Relaxed crystal structures

MgAl2O4 (Pnma), relaxed in r2SCAN:
{"group": "Pnma", "cell": {"a": 8.654, "b": 2.78, "c": 9.919}, "sites": [["Mg", "4c", 0.2453, 0.25, 0.1526], ["Al", "4c", 0.0582, 0.25, 0.3833], ["Al", "4c", 0.0871, 0.25, 0.8969], ["O", "4c", 0.0885, 0.25, 0.5705], ["O", "4c", 0.2994, 0.25, 0.8313], ["O", "4c", 0.3799, 0.25, 0.5295], ["O", "4c", 0.4631, 0.25, 0.2838]]}
